Relaxed surfaces of DyPtIn (Pnma)

Miller indices refer to the conventional cell with roughly a = 7.0 Å, b = 4.5 Å, c = 8.1 Å. A slab's termination, or an adsorbate's site, needn't be the most stable one. Unless it was free, the lattice is the bulk crystal's, which may come from another functional.

A (101) slab (8 Dy, 8 In and 8 Pt atoms), relaxed in r2SCAN:
24
Lattice="4.4931 0 0 0 10.8203 0 0 0 25.1127" pbc="T T F"
In 1.123 9.83 7.776
In 1.123 3.38 8.155
Pt 3.37 4.932 8.23
Dy 3.37 1.033 8.807
Dy 1.123 6.635 9.057
Pt 3.37 9 9.15
Pt 1.123 1.781 10.512
Dy 3.37 4.144 10.739
Dy 1.123 9.786 11.039
In 3.37 7.377 11.37
Pt 1.123 5.821 11.843
In 3.37 1.223 12.148
In 1.123 3.297 12.964
Pt 3.37 9.519 13.27
In 1.123 7.963 13.743
Dy 3.37 5.554 14.074
Dy 1.123 0.376 14.374
Pt 3.37 2.739 14.601
Pt 1.123 6.34 15.963
Dy 3.37 8.705 16.056
Dy 1.123 3.487 16.306
Pt 1.123 10.408 16.883
In 3.37 1.139 16.957
In 3.37 5.51 17.337

A (101) slab with H added as an adsorbate (16 Dy, 1 H, 16 In and 16 Pt atoms), relaxed in r2SCAN with the first 24 atoms held:
49
Lattice="8.9863 0 0 0 10.8203 0 0 0 25.1127" pbc="T T F"
In 1.123 9.83 6.526
In 5.616 9.83 6.526
In 1.123 3.38 6.905
In 5.616 3.38 6.905
Pt 3.37 4.932 6.98
Pt 7.863 4.932 6.98
Dy 3.37 1.033 7.557
Dy 7.863 1.033 7.557
Dy 1.123 6.635 7.807
Dy 5.616 6.635 7.807
Pt 3.37 9 7.9
Pt 7.863 9 7.9
Pt 1.123 1.781 9.262
Pt 5.616 1.781 9.262
Dy 3.37 4.144 9.489
Dy 7.863 4.144 9.489
Dy 1.123 9.786 9.789
Dy 5.616 9.786 9.789
In 3.37 7.377 10.12
In 7.863 7.377 10.12
Pt 1.123 5.821 10.593
Pt 5.616 5.821 10.593
In 3.37 1.223 10.898
In 7.863 1.223 10.898
In 1.123 3.299 11.708
In 5.616 3.298 11.694
Pt 3.358 9.519 12.042
Pt 7.874 9.519 12.042
In 1.123 7.932 12.483
In 5.616 7.964 12.502
Dy 3.376 5.547 12.826
Dy 7.857 5.547 12.826
Dy 1.123 0.393 13.144
Dy 5.617 0.386 13.134
Pt 3.379 2.734 13.316
Pt 7.854 2.734 13.315
Pt 1.124 6.247 14.688
Pt 5.617 6.329 14.718
Dy 3.375 8.703 14.826
Dy 7.857 8.703 14.827
Dy 5.617 3.482 15.039
Dy 1.123 3.378 15.062
Pt 5.616 10.377 15.623
In 3.399 1.184 15.71
In 7.834 1.183 15.71
Pt 1.124 10.517 15.706
H 1.123 8.852 15.863
In 3.362 5.466 16.079
In 7.872 5.467 16.079

A (101) slab with H added as an adsorbate (16 Dy, 1 H, 16 In and 16 Pt atoms), relaxed in r2SCAN with the first 24 atoms held:
49
Lattice="8.9863 0 0 0 10.8203 0 0 0 25.1127" pbc="T T F"
In 1.123 9.83 6.526
In 5.616 9.83 6.526
In 1.123 3.38 6.905
In 5.616 3.38 6.905
Pt 3.37 4.932 6.98
Pt 7.863 4.932 6.98
Dy 3.37 1.033 7.557
Dy 7.863 1.033 7.557
Dy 1.123 6.635 7.807
Dy 5.616 6.635 7.807
Pt 3.37 9 7.9
Pt 7.863 9 7.9
Pt 1.123 1.781 9.262
Pt 5.616 1.781 9.262
Dy 3.37 4.144 9.489
Dy 7.863 4.144 9.489
Dy 1.123 9.786 9.789
Dy 5.616 9.786 9.789
In 3.37 7.377 10.12
In 7.863 7.377 10.12
Pt 1.123 5.821 10.593
Pt 5.616 5.821 10.593
In 3.37 1.223 10.898
In 7.863 1.223 10.898
In 1.15 3.309 11.713
In 5.589 3.309 11.713
Pt 3.37 9.52 11.999
Pt 7.863 9.492 11.996
In 1.133 7.967 12.484
In 5.607 7.967 12.484
Dy 3.37 5.574 12.831
Dy 7.863 5.615 12.813
Dy 1.1 0.391 13.11
Dy 5.64 0.391 13.11
Pt 7.863 2.707 13.254
Pt 3.37 2.767 13.378
H 7.863 3.934 14.464
Pt 1.128 6.367 14.713
Pt 5.612 6.367 14.713
Dy 3.37 8.703 14.784
Dy 7.863 8.691 14.789
Dy 1.114 3.496 15.059
Dy 5.625 3.496 15.059
Pt 1.128 10.404 15.614
Pt 5.612 10.404 15.614
In 3.37 1.141 15.682
In 7.863 1.098 15.724
In 3.37 5.514 16.075
In 7.863 5.577 16.143

A (101) slab with H added as an adsorbate (16 Dy, 1 H, 16 In and 16 Pt atoms), relaxed in r2SCAN with the first 24 atoms held:
49
Lattice="8.9863 0 0 0 10.8203 0 0 0 25.1127" pbc="T T F"
In 1.123 9.83 6.526
In 5.616 9.83 6.526
In 1.123 3.38 6.905
In 5.616 3.38 6.905
Pt 3.37 4.932 6.98
Pt 7.863 4.932 6.98
Dy 3.37 1.033 7.557
Dy 7.863 1.033 7.557
Dy 1.123 6.635 7.807
Dy 5.616 6.635 7.807
Pt 3.37 9 7.9
Pt 7.863 9 7.9
Pt 1.123 1.781 9.262
Pt 5.616 1.781 9.262
Dy 3.37 4.144 9.489
Dy 7.863 4.144 9.489
Dy 1.123 9.786 9.789
Dy 5.616 9.786 9.789
In 3.37 7.377 10.12
In 7.863 7.377 10.12
Pt 1.123 5.821 10.593
Pt 5.616 5.821 10.593
In 3.37 1.223 10.898
In 7.863 1.223 10.898
In 1.123 3.305 11.721
In 5.616 3.3 11.722
Pt 3.368 9.513 12.015
Pt 7.865 9.513 12.015
In 1.123 7.961 12.523
In 5.616 7.97 12.464
Dy 3.376 5.564 12.808
Dy 7.857 5.564 12.808
Dy 1.123 0.382 13.125
Dy 5.616 0.385 13.113
Pt 3.36 2.746 13.357
Pt 7.873 2.746 13.357
Pt 5.616 6.358 14.664
Pt 1.123 6.39 14.782
Dy 3.402 8.695 14.799
Dy 7.831 8.695 14.799
Dy 5.616 3.455 15.046
Dy 1.123 3.527 15.063
Pt 1.123 10.357 15.619
Pt 5.616 10.442 15.629
In 3.344 1.124 15.684
In 7.889 1.124 15.684
In 3.481 5.449 16.113
In 7.751 5.449 16.113
H 1.123 5.717 16.296

A (101) slab with CO added as an adsorbate (1 C, 16 Dy, 16 In, 1 O and 16 Pt atoms), relaxed in r2SCAN with the first 24 atoms held:
50
Lattice="8.9863 0 0 0 10.8203 0 0 0 25.1127" pbc="T T F"
In 1.123 9.83 6.526
In 5.616 9.83 6.526
In 1.123 3.38 6.905
In 5.616 3.38 6.905
Pt 3.37 4.932 6.98
Pt 7.863 4.932 6.98
Dy 3.37 1.033 7.557
Dy 7.863 1.033 7.557
Dy 1.123 6.635 7.807
Dy 5.616 6.635 7.807
Pt 3.37 9 7.9
Pt 7.863 9 7.9
Pt 1.123 1.781 9.262
Pt 5.616 1.781 9.262
Dy 3.37 4.144 9.489
Dy 7.863 4.144 9.489
Dy 1.123 9.786 9.789
Dy 5.616 9.786 9.789
In 3.37 7.377 10.12
In 7.863 7.377 10.12
Pt 1.123 5.821 10.593
Pt 5.616 5.821 10.593
In 3.37 1.223 10.898
In 7.863 1.223 10.898
In 1.11 3.293 11.694
In 5.609 3.31 11.711
Pt 3.384 9.532 12.021
Pt 7.87 9.517 12.029
In 5.618 7.932 12.48
In 1.142 7.982 12.516
Dy 3.298 5.542 12.84
Dy 7.928 5.558 12.851
Dy 1.106 0.39 13.125
Dy 5.629 0.371 13.113
Pt 3.35 2.727 13.303
Pt 7.848 2.731 13.333
Pt 5.528 6.307 14.704
Pt 0.955 6.4 14.769
Dy 3.543 8.652 14.924
Dy 7.801 8.677 14.869
Dy 1.078 3.431 15.035
Dy 5.573 3.431 15.033
In 3.283 1.141 15.627
Pt 1.04 10.417 15.685
Pt 5.591 10.534 15.659
In 7.859 1.19 15.753
C 1.087 8.338 15.962
In 3.302 5.377 16.103
In 7.753 5.404 16.122
O 2.114 8.082 16.656

A (101) slab with CO added as an adsorbate (1 C, 16 Dy, 16 In, 1 O and 16 Pt atoms), relaxed in r2SCAN with the first 24 atoms held:
50
Lattice="8.9863 0 0 0 10.8203 0 0 0 25.1127" pbc="T T F"
In 1.123 9.83 6.526
In 5.616 9.83 6.526
In 1.123 3.38 6.905
In 5.616 3.38 6.905
Pt 3.37 4.932 6.98
Pt 7.863 4.932 6.98
Dy 3.37 1.033 7.557
Dy 7.863 1.033 7.557
Dy 1.123 6.635 7.807
Dy 5.616 6.635 7.807
Pt 3.37 9 7.9
Pt 7.863 9 7.9
Pt 1.123 1.781 9.262
Pt 5.616 1.781 9.262
Dy 3.37 4.144 9.489
Dy 7.863 4.144 9.489
Dy 1.123 9.786 9.789
Dy 5.616 9.786 9.789
In 3.37 7.377 10.12
In 7.863 7.377 10.12
Pt 1.123 5.821 10.593
Pt 5.616 5.821 10.593
In 3.37 1.223 10.898
In 7.863 1.223 10.898
In 1.123 3.307 11.711
In 5.617 3.301 11.707
Pt 3.363 9.516 12.047
Pt 7.87 9.516 12.047
In 1.123 7.958 12.507
In 5.616 7.962 12.491
Dy 3.378 5.552 12.821
Dy 7.855 5.552 12.821
Dy 1.123 0.405 13.099
Dy 5.617 0.377 13.106
Pt 3.371 2.74 13.324
Pt 7.862 2.74 13.324
Pt 1.124 6.251 14.669
Pt 5.617 6.321 14.703
Dy 3.396 8.7 14.827
Dy 7.837 8.7 14.827
Dy 1.123 3.4 15.053
Dy 5.616 3.427 15.052
In 3.336 1.109 15.64
In 7.897 1.108 15.642
Pt 5.616 10.415 15.615
Pt 1.124 10.362 15.881
In 3.367 5.464 16.067
In 7.866 5.464 16.066
C 1.121 9.061 17.271
O 1.118 8.33 18.163

A (101) slab with CO added as an adsorbate (1 C, 16 Dy, 16 In, 1 O and 16 Pt atoms), relaxed in r2SCAN with the first 24 atoms held:
50
Lattice="8.9863 0 0 0 10.8203 0 0 0 25.1127" pbc="T T F"
In 1.123 9.83 6.526
In 5.616 9.83 6.526
In 1.123 3.38 6.905
In 5.616 3.38 6.905
Pt 3.37 4.932 6.98
Pt 7.863 4.932 6.98
Dy 3.37 1.033 7.557
Dy 7.863 1.033 7.557
Dy 1.123 6.635 7.807
Dy 5.616 6.635 7.807
Pt 3.37 9 7.9
Pt 7.863 9 7.9
Pt 1.123 1.781 9.262
Pt 5.616 1.781 9.262
Dy 3.37 4.144 9.489
Dy 7.863 4.144 9.489
Dy 1.123 9.786 9.789
Dy 5.616 9.786 9.789
In 3.37 7.377 10.12
In 7.863 7.377 10.12
Pt 1.123 5.821 10.593
Pt 5.616 5.821 10.593
In 3.37 1.223 10.898
In 7.863 1.223 10.898
In 1.123 3.303 11.71
In 5.616 3.311 11.72
Pt 3.362 9.521 12.023
Pt 7.87 9.521 12.023
In 5.616 7.947 12.438
In 1.123 7.94 12.514
Dy 3.358 5.556 12.822
Dy 7.875 5.556 12.822
Dy 1.123 0.371 13.147
Dy 5.616 0.396 13.095
Pt 3.362 2.746 13.34
Pt 7.87 2.746 13.34
Pt 5.616 6.345 14.67
Dy 3.51 8.69 14.787
Dy 7.723 8.69 14.787
Pt 1.123 6.533 14.935
Dy 1.123 3.531 15.033
Dy 5.616 3.425 15.059
Pt 5.616 10.524 15.628
In 3.291 1.124 15.67
In 7.942 1.124 15.67
Pt 1.123 10.235 15.684
In 3.41 5.464 16.075
In 7.822 5.464 16.075
C 1.123 8.164 16.314
O 1.123 8.095 17.503
